Relaxed structures: amorphous SiO2/HfO2 with an oxide layer of 75% Yb and 25% B

Each slab has the added oxide between SiO2 below and HfO2 above. Learned potentials melted, quenched and relaxed it. DFT then relaxed only its middle, for up to 12 steps.

A slab (B2Hf24O108Si24Yb6), relaxed in r2SCAN:
164
Lattice="10.5 0 0 0 10.5 0 0 0 29" pbc="T T F"
O 2.996 5.014 5.034
O 5.366 3.873 5.434
O 5.246 6.572 5.374
Si 4.455 5.193 5.737
O 0.257 4.085 5.998
O 7.318 8.254 5.969
Si 1.819 4.564 6.101
O 7.016 1.911 6.173
O 10.146 8.079 6.323
Si 5.887 7.631 6.459
O 3.101 0.407 6.555
O 2.465 3.141 6.622
Si 5.922 2.995 6.694
O 4.772 8.794 6.712
O 1.563 6.036 6.765
Si 8.675 8.676 6.807
O 8.685 10.321 6.856
O 2.119 8.527 7.141
Si 8.118 1.306 7.207
Si 0.922 7.451 7.204
Si 3.167 1.871 7.303
O 9.255 2.443 7.318
Si 3.418 9.474 7.288
O 4.248 5.209 7.394
O 4.739 2.2 7.451
Si 10.026 3.853 7.451
O 6.521 4.073 7.785
O 6.17 6.789 7.832
O 9.201 5.213 7.852
O 8.483 7.932 8.232
Si 5.619 5.339 8.305
O 7.323 1.287 8.622
O 0.644 3.569 8.605
O 0.328 7.123 8.697
O 2.486 1.594 8.758
Si 9.276 6.598 8.751
O 3.622 9.763 8.89
Si 1.774 2.852 9.539
O 3.05 3.806 9.931
O 5.201 5.328 9.858
Si 7.491 1.017 10.217
O 8.696 6.188 10.193
Si 2.974 9.254 10.274
O 2.898 7.664 10.393
O 1.518 9.911 10.475
O 8.94 0.548 10.667
Si 4.069 4.697 10.821
O 6.425 10.401 10.81
O 0.973 2.525 10.936
O 6.994 2.452 10.88
O 3.956 9.701 11.538
O 0.179 5.019 11.556
Si 9.519 6.211 11.58
O 10.301 7.631 11.624
Yb 10.367 9.844 11.575
O 3.172 5.485 11.891
O 4.979 3.952 12.011
Si 5.296 10.441 11.973
Si 6.017 2.705 12.133
Si 0.391 3.464 12.126
Yb 1.847 7.106 12.09
O 4.928 1.511 12.241
O 9.516 2.891 12.794
O 8.65 5.94 12.86
O 1.083 9.447 13.271
O 1.421 3.529 13.365
O 6.913 2.887 13.466
O 5.783 10.022 13.48
Yb 3.316 4.472 13.824
Si 8.416 2.422 13.939
O 6.634 6.45 13.892
B 8.035 6.6 13.939
O 1.549 6.104 13.985
O 8.431 0.806 14.133
O 8.441 8.029 14.211
B 1.485 9.174 14.528
O 4.147 6.374 14.676
Hf 7.407 9.679 14.888
O 3.73 2.25 15.018
O 2.804 9.216 14.979
Yb 0.319 4.45 15.072
Si 5.628 6.881 15.058
Yb 4.338 0.193 15.16
O 8.761 3.312 15.274
O 8.655 5.906 15.267
O 0.668 8.51 15.449
O 5.777 8.43 15.497
O 2.443 4.521 15.815
Yb 2.357 6.978 15.783
O 6.29 0.571 16.083
Hf 9.472 7.679 16.119
O 0.886 2.381 16.242
O 6.054 5.86 16.343
O 0.478 6.066 16.505
O 8.409 9.259 16.536
Hf 2.851 2.803 16.676
Hf 7.77 4.668 16.737
O 6.468 3.086 16.942
Si 6.814 1.563 17.243
O 3.691 0.874 17.449
O 8.396 1.44 17.616
O 9.54 4.085 17.687
O 8.53 6.527 17.723
O 3.442 7.123 17.737
Hf 10.352 2.219 17.901
O 3.936 4.084 17.973
O 0.018 7.922 18.038
Hf 5.067 5.866 18.145
O 10.391 0.185 18.414
Hf 10.471 5.78 18.436
O 1.529 2.984 18.671
O 6.336 0.88 18.761
O 6.824 5.014 18.788
O 5.985 7.465 18.925
Si 0.108 9.196 19.009
Hf 4.36 0.549 19.237
O 1.682 5.777 19.438
Hf 8.387 0.539 19.519
Hf 7.63 6.662 19.531
Hf 2.893 7.579 19.623
Hf 2.878 4.04 19.658
O 1.482 8.964 19.773
O 9.406 2.06 19.984
O 4.125 9.209 19.998
O 9.221 9.183 19.971
O 3.985 2.267 20.076
O 4.119 5.746 20.051
O 9.41 5.805 20.101
O 2.813 0.447 21.705
O 8.064 0.447 21.695
O 2.814 3.926 21.704
O 8.065 3.924 21.696
O 2.827 7.436 21.7
O 8.078 7.436 21.691
O 0.094 0.438 21.901
O 5.342 0.438 21.9
O 0.095 3.931 21.902
O 5.343 3.931 21.9
O 0.105 7.434 21.892
O 5.353 7.435 21.888
Hf 4.226 2.185 22.191
Hf 9.478 2.183 22.184
Hf 4.238 5.684 22.182
Hf 9.491 5.682 22.178
Hf 4.238 9.185 22.184
Hf 9.49 9.184 22.176
Hf 1.568 0.435 23.292
Hf 6.821 0.436 23.283
Hf 1.57 3.931 23.291
Hf 6.821 3.931 23.284
Hf 1.576 7.433 23.285
Hf 6.828 7.434 23.276
O 8.123 5.683 23.646
O 8.123 9.187 23.645
O 0.42 2.183 23.714
O 2.864 2.186 23.673
O 5.673 2.185 23.713
O 8.115 2.185 23.664
O 0.431 5.687 23.709
O 2.872 5.683 23.655
O 5.683 5.689 23.704
O 0.43 9.181 23.707
O 2.872 9.187 23.656
O 5.684 9.182 23.706

A slab (B2Hf24O108Si24Yb6), relaxed in r2SCAN:
164
Lattice="10.5 0 0 0 10.5 0 0 0 29" pbc="T T F"
O 10.183 8.895 5.127
O 0.717 1.18 5.35
O 9.416 6.224 5.398
O 10.373 3.712 5.476
O 7.665 4.291 5.747
O 4.187 0.811 5.845
Si 0.645 10.102 5.822
O 5.076 3.48 5.89
Si 9.2 7.764 5.893
O 7.568 8.087 5.946
O 2.51 2.918 6.026
O 2.205 9.547 5.978
Si 9.216 4.729 6.051
Si 0.905 2.618 6.152
O 4.89 8.663 6.3
Si 3.995 2.358 6.418
Si 6.223 4.49 6.495
O 5.842 6.102 6.457
Si 3.746 9.859 6.518
Si 6.169 7.696 6.755
O 10.27 10.38 7.155
O 9.73 7.758 7.427
O 9.373 4.705 7.682
O 0.59 2.769 7.772
O 4.166 2.169 8.039
O 6.368 3.982 8.023
O 3.679 10.112 8.138
Si 9.988 9.17 8.169
O 6.127 0.39 8.32
O 6.428 7.874 8.379
Si 10.389 3.931 8.694
Si 4.596 0.791 8.801
O 0.977 9.071 8.789
O 8.571 9.499 8.846
O 4.303 5.32 9.066
Si 5.794 4.801 9.332
Si 7.281 10.279 9.448
O 0.997 4.73 9.502
O 9.398 3.116 9.699
O 6.827 5.973 9.895
Si 6.291 7.55 9.961
Yb 2.884 4.162 10.123
O 2.917 7.994 10.11
O 7.823 1.05 10.325
Si 1.534 8.831 10.28
O 4.403 0.694 10.367
O 6.742 9.069 10.457
O 5.506 3.723 10.568
Si 8.716 2.296 10.874
O 1.915 10.247 11.024
O 5.145 7.286 11.115
O 2.617 2.35 11.211
O 0.541 7.975 11.227
Si 3.1 0.847 11.332
Si 3.576 7.18 11.331
O 2.803 5.752 11.599
O 7.803 3.343 11.739
O 9.896 1.782 11.893
Si 6.202 3.355 11.998
O 5.73 1.968 12.57
Yb 1.011 6.631 12.673
O 3.059 7.898 12.743
O 3.64 0.255 12.787
O 0.915 3.742 13.083
O 5.75 4.493 13.125
Si 0.054 2.268 13.271
O 3.597 3.626 13.846
O 1.14 1.203 13.918
Hf 2.589 9.46 13.895
B 4.716 4.532 13.997
O 0.797 8.557 14.069
Si 2.062 4.066 14.19
Yb 5.108 1.225 14.307
O 9.443 2.56 14.406
O 9.904 6.429 14.398
O 1.986 5.666 14.58
O 8.677 8.859 14.563
O 7.019 0.427 14.839
Si 9.988 7.984 14.888
O 4.619 5.41 15.025
O 3.2 0.285 15.284
O 3.599 8.204 15.482
Si 7.546 9.551 15.504
O 1.521 3.434 15.6
O 6.329 8.466 15.637
O 5.547 2.647 15.826
Hf 1.707 1.447 15.915
Yb 8.549 1.734 16.03
Hf 3.228 6.191 16.179
Yb 10.345 5.297 16.253
Si 4.928 8.485 16.442
O 10.315 7.949 16.469
O 0.008 0.885 16.654
O 8.246 10.102 16.876
O 9.298 3.408 17.179
O 4.911 9.87 17.264
Hf 4.641 3.054 17.447
O 1.524 5.847 17.424
O 4.796 7.131 17.396
O 2.927 1.979 17.468
O 3.545 4.697 17.472
Yb 10.331 9.597 17.816
O 9.236 5.733 18.11
O 1.998 10.133 18.208
O 5.607 1.754 18.732
O 5.741 4.607 18.714
Hf 9.47 3.918 19.046
O 6.57 8.492 19.029
O 0.906 3.203 19.11
Hf 2.303 4.83 19.137
Hf 5.266 10.161 19.141
O 0.682 7.995 19.315
O 8.878 8.883 19.277
Hf 2.161 1.612 19.375
Hf 5.522 6.679 19.377
B 7.616 9.298 19.442
Hf 9.436 6.964 19.647
O 4.119 8.461 19.645
O 3.524 3.209 19.658
O 7.862 3.143 19.844
Hf 2.199 9.083 19.869
Hf 5.964 3.195 20.047
O 7.221 10.489 19.994
O 0.321 5.467 20.118
O 3.807 5.835 20.11
O 7.442 6.148 20.133
O 0.754 0.312 20.167
O 3.68 0.409 20.164
O 2.177 1.845 21.747
O 5.677 1.843 21.748
O 9.183 1.848 21.749
O 2.176 7.095 21.746
O 5.68 7.092 21.744
O 9.188 7.097 21.747
O 2.174 4.568 21.944
O 5.676 4.565 21.941
O 9.177 4.568 21.941
O 2.178 9.818 21.947
O 5.677 9.815 21.941
O 9.179 9.818 21.946
Hf 0.428 0.433 22.234
Hf 3.927 0.431 22.233
Hf 7.427 0.43 22.233
Hf 0.426 5.685 22.23
Hf 3.925 5.68 22.226
Hf 7.426 5.68 22.228
Hf 2.173 3.095 23.333
Hf 5.674 3.094 23.332
Hf 9.177 3.097 23.333
Hf 2.178 8.344 23.333
Hf 5.677 8.341 23.331
Hf 9.18 8.346 23.335
O 0.427 1.803 23.706
O 3.925 1.798 23.706
O 7.423 1.799 23.704
O 3.928 7.046 23.699
O 7.428 7.048 23.7
O 0.427 7.051 23.706
O 0.423 4.245 23.759
O 3.925 4.24 23.754
O 7.425 4.241 23.755
O 0.429 9.494 23.763
O 3.929 9.488 23.758
O 7.425 9.49 23.758

A slab (B2Hf24O108Si24Yb6), relaxed in r2SCAN:
164
Lattice="10.5 0 0 0 10.5 0 0 0 29" pbc="T T F"
O 1.71 0.561 5.231
O 2.025 3.406 5.358
O 2.77 6.049 5.621
O 9.518 6.581 5.611
O 8.828 3.955 5.669
O 4.935 7.755 5.734
O 2.35 8.626 5.739
O 10.242 9.147 5.705
Si 1.447 2 5.952
O 10.325 1.927 6.074
Si 1.227 9.735 6.074
O 7.623 1.511 6.179
Si 3.375 7.465 6.189
Si 2.111 4.739 6.335
O 7.717 8.217 6.285
Si 8.882 2.516 6.446
Si 9.323 7.994 6.393
Si 9.522 5.212 6.453
Si 6.15 8.318 6.705
O 0.576 4.932 6.833
O 5.924 9.937 6.798
Si 6.875 0.625 7.346
O 2.175 1.933 7.409
O 3.033 4.495 7.63
O 1.116 10.161 7.664
O 8.635 5.38 7.821
O 3.365 7.484 7.814
O 9.944 7.774 7.899
O 8.842 2.826 8.044
O 5.944 7.46 8.085
O 8.086 10.448 8.191
O 5.98 1.523 8.338
Si 1.67 0.915 8.561
Si 8.258 4.146 8.796
Si 4.543 7.228 8.904
O 6.67 3.954 9.019
Si 3.486 4.439 9.161
Si 5.796 2.692 9.424
O 4.245 3.048 9.424
O 4.48 5.695 9.386
O 2.838 0.258 9.506
O 0.617 1.711 9.491
Si 9.913 7.915 9.521
Si 8.142 10.161 9.794
O 8.422 8.577 9.879
O 4.449 8.094 10.247
O 8.771 4.247 10.329
O 2.39 4.491 10.349
O 9.751 6.515 10.333
O 0.597 8.626 10.295
O 9.206 0.525 10.628
O 6.686 10.168 10.6
O 6.298 2.216 10.886
Si 0.056 1.37 10.988
Si 2.906 0.04 11.108
Si 8.827 5.562 11.305
O 4.33 0.675 11.617
Si 5.959 0.814 11.597
O 1.54 0.783 11.652
Si 3.776 7.774 11.712
O 7.387 6.167 11.784
O 2.624 6.609 11.787
Si 2.836 4.949 11.867
O 2.885 9.118 11.896
Yb 7.27 8.299 12.102
O 10.249 2.375 12.187
O 4.404 4.742 12.245
Yb 0.382 7.572 12.301
O 9.764 5.449 12.619
O 9.145 8.534 12.579
O 4.981 7.419 12.712
O 6.682 0.546 12.977
O 1.952 4.261 12.967
Yb 1.527 2.283 13.423
Hf 5.453 5.537 13.697
O 6.806 4.097 14.086
O 1.198 8.125 14.106
Yb 9.231 4.05 14.169
O 6.878 8.838 14.199
O 1.467 0.346 14.414
O 0.235 2.814 14.912
Hf 6.869 0.3 14.984
Si 1.718 9.328 15.011
O 5.557 1.837 15.128
O 8.08 2.139 15.147
O 4.264 5.02 15.19
B 6.119 8.368 15.207
Si 6.674 3.015 15.335
O 5.69 7.089 15.251
O 3.17 8.914 15.561
Yb 10.175 0.947 15.707
O 8.719 5.216 15.732
O 5.774 9.376 16.135
O 8.457 10.197 16.102
Yb 3.796 7.063 16.211
O 0.766 9.578 16.358
O 6.333 3.669 16.757
B 8.642 5.876 16.903
Hf 4.33 3.893 17.072
O 3.06 2.497 17.204
O 7.435 6.315 17.477
O 9.82 6.194 17.571
O 3.359 5.53 17.694
O 6.639 0.813 17.785
O 10.145 0.931 17.841
O 3.145 0.026 18.112
Hf 5.079 9.872 18.124
Hf 8.374 10.083 18.143
O 4.465 7.931 18.186
Hf 1.215 9.795 18.282
O 1.773 7.979 18.738
O 6.873 8.862 18.802
O 9.845 8.864 18.797
O 4.842 3.094 18.986
Hf 3.032 1.906 19.149
O 8.37 3.15 19.154
Hf 6.757 6.897 19.219
Hf 6.661 2.154 19.334
O 1.386 3.036 19.264
Hf 3.207 6.653 19.344
Hf 10.341 6.931 19.267
Hf 10.129 2.219 19.437
O 1.345 0.586 19.848
O 5.035 0.575 19.804
O 8.397 0.696 19.827
O 1.439 5.808 19.88
O 5.072 5.945 19.852
O 8.497 6.201 19.891
O 3.208 1.878 21.464
O 6.709 1.885 21.469
O 10.202 1.882 21.458
O 3.217 7.127 21.459
O 6.724 7.133 21.463
O 10.207 7.128 21.454
O 10.21 9.854 21.648
O 3.214 4.599 21.66
O 6.713 4.606 21.666
O 10.212 4.6 21.655
O 3.215 9.851 21.651
O 6.714 9.855 21.658
Hf 1.461 0.467 21.937
Hf 4.964 0.47 21.95
Hf 8.461 0.474 21.943
Hf 1.463 5.713 21.941
Hf 4.964 5.718 21.948
Hf 8.466 5.721 21.945
Hf 10.209 3.129 23.047
Hf 3.215 8.38 23.042
Hf 6.719 8.383 23.048
Hf 10.213 8.382 23.038
Hf 3.209 3.128 23.051
Hf 6.71 3.135 23.056
O 1.454 1.833 23.412
O 4.956 1.835 23.425
O 8.462 1.84 23.421
O 1.463 7.085 23.407
O 4.969 7.086 23.418
O 8.473 7.089 23.42
O 1.46 4.276 23.475
O 4.958 4.279 23.48
O 8.463 4.283 23.476
O 1.464 9.527 23.462
O 4.964 9.527 23.472
O 8.466 9.533 23.47

A slab (B2Hf24O108Si24Yb6), relaxed in r2SCAN:
164
Lattice="10.5 0 0 0 10.5 0 0 0 29" pbc="T T F"
O 8.546 9.016 5.137
O 9.991 1.163 5.334
O 8.214 6.169 5.367
O 1.482 3.083 5.762
O 9.409 3.753 5.779
Si 7.879 7.685 5.9
Si 9.007 10.452 5.888
O 6.736 4.058 5.963
O 2.165 5.665 6.046
O 7.59 0.715 6.105
Si 10.462 2.546 6.123
O 6.249 7.796 6.056
Si 8.198 4.75 6.209
O 3.49 7.952 6.349
O 4.088 3.887 6.383
Si 2.477 4.132 6.53
O 5.176 10.099 6.572
Si 4.969 8.501 6.793
Si 2.273 7.023 6.944
Si 5.566 3.624 7.011
O 0.841 7.789 6.993
Si 6.334 0.602 7.123
O 9.816 9.944 7.213
O 5.664 2.043 7.324
O 8.616 7.689 7.338
O 10.492 2.224 7.705
Si 10.016 8.405 7.714
O 8.33 4.993 7.826
O 2.137 4.033 8.115
O 5.89 4.426 8.41
O 4.992 8.235 8.382
O 6.987 0.029 8.489
O 2.608 6.528 8.469
Si 7.31 4.896 9.09
O 0.869 0.305 9.212
Si 0.049 1.672 9.178
Si 2.539 5.111 9.299
O 10.183 8.146 9.273
O 2.663 9.132 9.454
O 9.023 1.411 9.58
Si 7.813 0.403 9.81
Si 4.168 8.578 9.779
O 6.884 6.119 10.008
O 3.825 4.665 10.109
O 8.072 3.915 10.217
O 0.762 2.568 10.297
Si 1.648 10.002 10.347
O 1.311 5.098 10.429
O 8.398 9.612 10.589
O 6.819 1.259 10.734
Si 9.677 8.617 10.71
O 4.796 9.862 10.695
O 3.973 7.381 10.782
Yb 5.157 5.819 11.227
O 2.495 0.475 11.348
Si 1.039 3.772 11.311
O 0.529 9.29 11.326
O 9.147 7.36 11.566
Si 8.475 4.054 11.757
Si 3.984 0.152 11.865
O 4.729 1.77 12.021
O 10.059 3.94 12.084
Si 6.501 1.568 12.245
O 6.284 7.511 12.157
O 2.334 3.403 12.293
Si 7.794 7.064 12.389
O 7.476 2.924 12.616
O 7.824 5.373 12.562
Si 3.825 3.035 12.9
O 4.973 4.2 12.946
O 6.66 0.452 13.322
O 3.981 10.008 13.323
O 7.924 7.991 13.748
Yb 5.858 9.002 13.897
O 3.718 2.3 14.319
O 4.566 7.293 14.318
Hf 7.001 4.089 14.452
B 4.892 6.129 14.921
O 8.793 4.489 15.01
B 8.393 8.156 15.052
O 6.198 5.743 15.209
O 9.54 7.522 15.323
O 3.816 5.447 15.42
O 6.286 2.885 15.747
Yb 2.861 7.522 15.746
Yb 3.226 0.484 15.828
O 7.524 8.916 15.806
O 4.8 9.469 15.856
Yb 3.965 3.508 16.125
Hf 9.812 5.736 16.147
O 1.242 6.232 16.22
O 2.115 2.313 16.252
O 1.97 9.283 16.609
Hf 6.192 9.602 17.248
O 4.813 1.201 17.308
O 8.786 6.614 17.6
O 5.325 4.152 17.724
O 0.173 4.363 17.659
O 3.265 7.139 17.744
O 7.539 0.645 17.795
O 7.951 3.966 17.788
Hf 6.566 2.468 17.933
O 2.754 4.21 17.92
O 5.932 7.74 17.862
Yb 6.732 5.811 17.983
O 2.338 0.619 18.08
Hf 1.47 2.587 18.077
Si 1.496 9.493 18.233
Hf 1.552 5.971 18.298
O 0.742 7.916 18.52
O 0.041 10.242 18.461
O 10.287 2.298 19.145
O 5.152 9.654 19.112
Hf 8.989 0.607 19.278
Hf 3.983 0.773 19.277
Hf 9.276 4.111 19.29
Hf 4.354 7.678 19.296
Hf 4.168 4.231 19.417
Hf 9.376 7.457 19.354
O 5.234 2.389 19.528
O 5.293 5.909 19.599
O 2.609 9.271 19.593
O 0.036 5.781 19.679
O 8.265 9.228 19.744
O 7.878 2.374 19.773
O 2.671 2.474 19.78
O 7.991 5.862 19.823
O 2.792 5.861 19.878
O 3.889 0.598 21.423
O 9.142 0.6 21.432
O 3.888 4.102 21.425
O 9.138 4.103 21.432
O 3.89 7.6 21.423
O 9.141 7.599 21.43
O 1.362 0.605 21.623
O 6.614 0.607 21.622
O 1.36 4.105 21.62
O 6.613 4.106 21.623
O 1.363 7.604 21.622
O 6.614 7.606 21.625
Hf 2.476 2.356 21.907
Hf 7.728 2.356 21.915
Hf 2.477 5.855 21.908
Hf 7.729 5.856 21.916
Hf 2.478 9.354 21.908
Hf 7.729 9.356 21.916
Hf 5.141 0.604 23.008
Hf 10.393 0.604 23.015
Hf 5.141 4.104 23.009
Hf 10.393 4.104 23.014
Hf 5.141 7.605 23.01
Hf 10.393 7.604 23.014
O 1.039 2.356 23.436
O 3.846 2.353 23.378
O 6.287 2.355 23.436
O 9.098 2.356 23.387
O 1.041 5.854 23.434
O 3.848 5.856 23.38
O 6.288 5.854 23.437
O 9.099 5.856 23.39
O 1.04 9.356 23.435
O 3.848 9.352 23.381
O 6.288 9.357 23.436
O 9.1 9.352 23.389

A slab (B2Hf24O108Si24Yb6), relaxed in r2SCAN:
164
Lattice="10.5 0 0 0 10.5 0 0 0 29" pbc="T T F"
O 1.194 2.421 5.182
O 9.444 0.815 5.541
O 3.773 2.955 5.607
O 1.853 4.984 5.564
O 1.628 7.661 5.659
O 5.391 8.342 5.816
O 7.312 9.922 5.84
Si 2.246 3.444 5.899
O 3.962 6.274 5.886
O 5.031 0.62 5.956
Si 0.433 1.247 6.003
O 1.341 10.381 5.96
O 9.752 8.802 6.13
Si 2.404 6.354 6.254
O 6.418 5.698 6.387
Si 0.856 8.887 6.398
Si 5.823 9.786 6.429
Si 8.786 10.09 6.393
Si 4.861 2.137 6.514
O 6.269 3.005 6.526
Si 5.295 6.881 6.529
Si 6.443 4.4 7.379
O 0.125 1.775 7.507
O 2.088 3.343 7.498
O 2.34 6.485 7.883
O 1.108 8.76 7.995
O 8.699 10.322 8.008
O 4.353 1.982 8.065
O 5.27 7.155 8.131
O 5.719 9.681 8.058
O 5.158 4.375 8.374
O 7.704 4.504 8.41
Si 0.986 2.712 8.487
Si 1.553 7.498 8.897
Si 5.941 8.342 8.987
O 0.121 3.906 9.134
Si 4.425 3.181 9.183
O 7.503 8.507 9.446
Si 8.082 10.061 9.448
O 1.584 1.627 9.559
O 0.403 6.596 9.565
O 6.911 0.626 9.769
O 3.145 3.852 9.931
O 2.508 8.034 10.047
Si 7.762 4.554 10.087
Si 0.132 5.132 10.185
O 5.086 8.459 10.345
O 5.232 2.566 10.469
O 7.771 3.003 10.52
O 9.243 10.427 10.482
O 9.111 5.221 10.666
Si 6.704 1.828 10.808
O 3.435 10.425 10.774
Si 2.107 0.86 10.889
O 6.65 5.445 10.961
Si 3.616 8.765 10.957
O 1.187 4.73 11.356
Si 2.54 3.838 11.461
O 1.063 10.34 11.554
O 2.506 2.184 11.825
Si 9.982 10.218 11.899
O 6.491 1.367 12.304
O 9.477 8.75 12.364
O 3.548 8.207 12.453
Si 6.768 5.688 12.597
O 3.462 4.342 12.671
Yb 4.7 2.217 12.871
O 9.692 0.816 12.998
O 8.124 6.593 13.038
O 7.05 4.25 13.301
Si 8.306 8.249 13.364
O 6.827 8.848 13.409
O 10.08 3.37 13.489
O 5.542 6.167 13.591
O 3.967 0.57 13.943
Yb 4.785 9.107 13.979
Si 10.163 1.899 14.136
Yb 2.847 5.97 14.167
Yb 9.444 5.054 14.448
O 0.761 6.292 14.393
O 1.13 1.569 14.77
O 4.877 2.946 14.877
O 8.915 8.428 14.861
Hf 5.959 4.574 15.02
O 9.028 1.696 15.312
O 2.876 7.918 15.339
Yb 3.048 1.753 15.481
O 2.261 4.285 15.538
O 7.748 4.674 15.874
O 4.395 5.527 15.928
Yb 0.472 7.707 15.942
O 5.387 8.492 15.953
O 10.415 3.874 16.153
Hf 7.368 8.076 16.246
B 1.253 3.833 16.348
O 9.137 6.681 16.527
O 3.592 0.237 16.906
Hf 9.086 2.458 17.078
Hf 3.556 8.646 17.069
O 7.6 9.649 17.227
O 1.508 6.287 17.443
O 1.456 9.139 17.416
O 1.877 3.325 17.529
Hf 3.224 5.178 17.479
O 6.742 6.643 17.63
O 7.316 3.083 17.763
B 4.534 0.516 17.925
Hf 8.35 5.364 17.9
O 10.325 1.386 18.159
O 4.726 1.822 18.24
O 3.971 7.046 18.291
O 5.113 9.896 18.429
O 9.687 3.879 18.584
O 4.644 4.578 18.778
O 9.386 6.55 19.073
Hf 0.623 10.029 19.12
Hf 6.008 2.98 19.229
O 9.262 9.625 19.19
Hf 7.269 9.881 19.16
Hf 0.791 2.912 19.295
Hf 5.659 6.455 19.325
Hf 0.746 6.512 19.351
O 7.007 4.883 19.705
O 1.701 1.182 19.819
O 7.047 1.286 19.802
O 1.713 4.739 19.766
O 6.782 8.089 19.844
O 1.533 8.27 19.834
O 0.476 2.982 21.438
O 5.726 2.981 21.44
O 0.475 6.484 21.437
O 5.725 6.484 21.439
O 0.475 9.984 21.437
O 5.725 9.982 21.437
O 3.004 2.975 21.634
O 8.254 2.977 21.635
O 3.003 6.474 21.634
O 8.254 6.474 21.636
O 3.003 9.975 21.634
O 8.253 9.975 21.633
Hf 1.89 1.225 21.923
Hf 7.14 1.225 21.922
Hf 1.891 4.725 21.922
Hf 7.141 4.727 21.924
Hf 1.891 8.225 21.92
Hf 7.141 8.225 21.922
Hf 4.476 2.974 23.024
Hf 9.727 2.976 23.024
Hf 4.476 6.474 23.023
Hf 9.727 6.475 23.022
Hf 4.477 9.974 23.022
Hf 9.727 9.975 23.023
O 0.522 1.23 23.396
O 3.331 1.224 23.448
O 5.772 1.227 23.394
O 8.582 1.225 23.447
O 0.522 4.73 23.392
O 3.33 4.724 23.449
O 5.771 4.729 23.395
O 0.522 8.23 23.393
O 3.331 8.224 23.446
O 5.772 8.23 23.395
O 8.582 8.225 23.448
O 8.581 4.725 23.451

A slab (B2Hf24O108Si24Yb6), relaxed in r2SCAN:
164
Lattice="10.5 0 0 0 10.5 0 0 0 29" pbc="T T F"
O 4.05 3.231 5.321
O 6.595 4.036 5.394
O 1.349 4.02 5.574
O 7.47 6.649 5.585
O 6.12 1.372 5.731
O 5.039 7.69 5.739
O 3.249 5.728 5.804
Si 5.555 2.891 5.906
O 6.96 9.418 5.941
O 9.084 4.483 5.993
Si 2.902 4.169 6.054
Si 7.578 5.099 6.158
Si 6.583 7.89 6.221
O 8.576 0.774 6.413
Si 0.034 3.964 6.558
Si 3.808 7.034 6.568
Si 7.029 0.372 6.667
O 2.605 8.134 6.678
O 0.008 2.388 6.946
O 0.534 10.145 6.91
Si 9.966 0.881 7.223
O 5.448 2.96 7.513
O 2.979 3.756 7.645
Si 1.488 8.949 7.564
O 0.316 5.029 7.75
O 6.995 5.216 7.694
O 6.71 7.757 7.845
O 4.504 6.445 7.942
O 0.514 7.755 8.12
O 6.599 0.377 8.292
Si 6.077 6.374 8.412
Si 4.164 3.02 8.469
O 2.411 9.719 8.649
O 9.461 0.794 8.752
Si 0.559 6.25 8.761
O 3.743 1.508 8.878
Si 7.88 0.82 9.343
Si 2.812 0.44 9.568
O 9.584 6.29 9.626
O 1.784 6.03 9.688
O 7.515 2.358 9.825
O 4.463 3.808 9.829
O 1.495 1.281 10.032
O 5.997 5.998 9.997
O 7.915 0.022 10.81
Si 5.138 4.875 10.787
O 3.618 10.43 10.888
Si 9.293 5.832 11.101
Si 7.551 3.214 11.191
O 8.714 4.294 11.169
Si 0.985 1.754 11.458
O 10.006 1.251 11.737
O 1.035 3.323 11.73
O 6.188 3.95 11.699
O 8.149 6.807 11.781
O 4.106 5.458 11.867
O 0.069 5.771 12.136
Si 8.569 0.704 12.151
Si 3.477 0.379 12.414
O 7.663 2.094 12.44
O 1.912 0.946 12.575
Si 0.656 4.447 12.841
B 8.079 7.569 12.886
O 4.482 1.467 12.989
O 0.824 8.752 13.223
O 6.863 8.127 13.307
O 3.587 9.539 13.333
Si 3.592 5.303 13.365
O 2.115 4.603 13.632
O 8.785 10.453 13.557
B 0.181 7.718 13.746
O 9.164 7.747 13.703
O 10.099 3.907 13.934
O 3.418 6.801 13.941
Yb 5.909 2.513 14.045
O 4.507 4.296 14.259
Si 3.444 8.31 14.383
Yb 0.904 0.007 14.465
O 6.332 0.099 14.631
Si 6.414 8.97 14.615
O 0.538 6.853 14.721
O 2.433 1.281 15.2
O 4.931 8.497 15.151
O 10.041 1.549 15.494
O 7.606 2.238 15.526
Yb 2.967 3.223 15.531
O 2.439 8.949 15.482
Hf 8.465 0.355 15.551
Hf 9.393 3.522 15.721
Yb 4.138 0.195 15.843
O 7.482 8.739 15.846
Yb 9.296 7.249 15.857
O 4.876 2.215 15.974
O 8.168 5.341 15.959
O 10.344 9.437 16.137
O 0.489 4.226 16.702
Hf 1.471 8.826 17.404
O 2.969 3.924 17.538
O 0.284 7.018 17.535
O 5.526 10.413 17.507
O 8.123 0.205 17.612
O 2.764 7.154 17.641
O 2.827 10.336 17.617
Yb 6.597 2.058 17.652
O 8.37 3.545 17.684
Hf 7.177 5.408 17.781
O 8.238 7.291 17.805
Hf 1.593 5.414 17.922
O 5.745 6.953 18.033
Hf 6.752 8.845 18.099
O 5.734 4.106 18.195
O 0.03 1.839 18.937
O 0.07 9.096 18.972
Hf 4.052 0.138 19.191
Hf 9.383 0.279 19.229
O 5.218 1.807 19.211
Hf 4.017 3.438 19.205
Hf 9.592 7.214 19.236
Hf 4.052 7.303 19.212
Hf 9.531 3.478 19.286
O 0.196 5.255 19.36
O 5.297 8.944 19.493
O 3.049 5.417 19.631
O 8.106 5.43 19.607
O 2.829 1.873 19.729
O 8.084 1.913 19.727
O 2.779 8.829 19.694
O 8.073 8.937 19.682
O 4.005 0.143 21.324
O 9.253 0.144 21.317
O 4.002 3.639 21.325
O 9.251 3.64 21.32
O 4 7.137 21.318
O 9.249 7.139 21.313
O 1.475 0.142 21.518
O 6.722 0.138 21.515
O 1.472 3.64 21.519
O 6.721 3.637 21.517
O 1.468 7.14 21.508
O 6.72 7.139 21.507
Hf 2.588 1.892 21.809
Hf 7.837 1.889 21.802
Hf 2.585 5.392 21.802
Hf 7.835 5.389 21.796
Hf 2.586 8.889 21.8
Hf 7.835 8.889 21.794
Hf -0.001 0.139 22.905
Hf 5.25 0.136 22.909
Hf 5.249 3.638 22.91
Hf 10.497 3.64 22.908
Hf 5.249 7.137 22.902
Hf 10.497 7.139 22.9
O 1.142 1.89 23.332
O 3.951 1.892 23.288
O 6.394 1.886 23.328
O 9.2 1.892 23.279
O 1.141 5.392 23.326
O 3.95 5.392 23.28
O 6.394 5.39 23.324
O 9.198 5.395 23.275
O 1.143 8.887 23.325
O 3.952 8.888 23.275
O 6.395 8.885 23.325
O 9.201 8.89 23.27
